Relaxed crystal structures

K2Ga7Sn (P-4m2), relaxed in r2SCAN+rVV10:
{"group": "P-4m2", "cell": {"a": 4.472, "c": 11.125}, "sites": [["K", "2g", 0, 0.5, 0.242], ["Ga", "1a", 0, 0, 0], ["Ga", "1b", 0.5, 0.5, 0], ["Ga", "1c", 0.5, 0.5, 0.5], ["Ga", "2g", 0, 0.5, 0.6453], ["Ga", "2g", 0, 0.5, 0.8729], ["Sn", "1d", 0, 0, 0.5]]}

K2Ga7Te (R-3m), relaxed in r2SCAN+rVV10:
{"group": "R-3m", "cell": {"a": 6.531, "c": 46.039}, "sites": [["K", "6c", 0, 0, 0.4203], ["K", "6c", 0, 0, 0.1311], ["Ga", "18h", 0.2002, 0.7998, 0.0115], ["Ga", "18h", 0.8637, 0.1363, 0.0475], ["Ga", "6c", 0, 0, 0.2619], ["Te", "6c", 0, 0, 0.2052]]}

Rb2Ga7Te (R-3m), relaxed in r2SCAN+rVV10:
{"group": "R-3m", "cell": {"a": 6.568, "c": 46.332}, "sites": [["Rb", "6c", 0, 0, 0.4225], ["Rb", "6c", 0, 0, 0.1294], ["Ga", "18h", 0.2004, 0.7996, 0.0114], ["Ga", "18h", 0.8637, 0.1363, 0.0469], ["Ga", "6c", 0, 0, 0.2626], ["Te", "6c", 0, 0, 0.2061]]}

Cs2Ga7Te (R-3m), relaxed in r2SCAN+rVV10:
{"group": "R-3m", "cell": {"a": 6.617, "c": 46.727}, "sites": [["Cs", "6c", 0, 0, 0.4245], ["Cs", "6c", 0, 0, 0.1278], ["Ga", "18h", 0.2007, 0.7993, 0.0111], ["Ga", "18h", 0.8637, 0.1363, 0.0462], ["Ga", "6c", 0, 0, 0.2634], ["Te", "6c", 0, 0, 0.2071]]}

Cs2Ga7Te (P63mc), relaxed in r2SCAN+rVV10:
{"group": "P6_3mc", "cell": {"a": 6.603, "c": 30.33}, "sites": [["Cs", "2a", 0, 0, 0.391], ["Cs", "2b", "1/3", "2/3", 0.4592], ["Cs", "2b", "1/3", "2/3", 0.6099], ["Cs", "2b", "1/3", "2/3", 0.0585], ["Ga", "6c", 0.4692, 0.5308, 0.3182], ["Ga", "6c", 0.1326, 0.8674, 0.2641], ["Ga", "6c", 0.5339, 0.4661, 0.2297], ["Ga", "6c", 0.1962, 0.8038, 0.1758], ["Ga", "2b", "1/3", "2/3", 0.8536], ["Ga", "2a", 0, 0, 0.1371], ["Te", "2b", "1/3", "2/3", 0.9397], ["Te", "2a", 0, 0, 0.0495]]}

Cs2AuGa7 (R-3m), relaxed in r2SCAN+rVV10:
{"group": "R-3m", "cell": {"a": 6.65, "c": 45.606}, "sites": [["Cs", "6c", 0, 0, 0.4239], ["Cs", "6c", 0, 0, 0.1274], ["Ga", "18h", 0.2017, 0.7983, 0.0111], ["Ga", "18h", 0.8648, 0.1352, 0.0469], ["Ga", "6c", 0, 0, 0.2629], ["Au", "6c", 0, 0, 0.2083]]}

Rb2Ga7Te (Cmce), relaxed in r2SCAN+rVV10:
{"group": "Cmce", "cell": {"a": 6.602, "b": 11.315, "c": 29.994}, "sites": [["Rb", "8f", 0, 0.0123, 0.1962], ["Rb", "8f", 0, 0.1651, 0.6374], ["Ga", "8f", 0, 0.1375, 0.9282], ["Ga", "8f", 0, 0.1661, 0.3904], ["Ga", "8f", 0, 0.2003, 0.0179], ["Ga", "16g", 0.1999, 0.1009, 0.5172], ["Ga", "16g", 0.2049, 0.0676, 0.0725], ["Te", "8f", 0, 0.175, 0.3032]]}

Rb2Ga7Te (R-3m), relaxed in r2SCAN+rVV10:
{"group": "R-3m", "cell": {"a": 6.559, "c": 91.144}, "sites": [["Rb", "6c", 0, 0, 0.6836], ["Rb", "6c", 0, 0, 0.1093], ["Rb", "6c", 0, 0, 0.4619], ["Rb", "6c", 0, 0, 0.8385], ["Ga", "6c", 0, 0, 0.0296], ["Ga", "18h", 0.1988, 0.8012, 0.0406], ["Ga", "18h", 0.5339, 0.4661, 0.0588], ["Ga", "18h", 0.1333, 0.8667, 0.0704], ["Ga", "18h", 0.4698, 0.5302, 0.0886], ["Ga", "6c", 0, 0, 0.7677], ["Te", "3a", 0, 0, 0], ["Te", "3b", 0, 0, 0.5], ["Te", "6c", 0, 0, 0.7965]]}
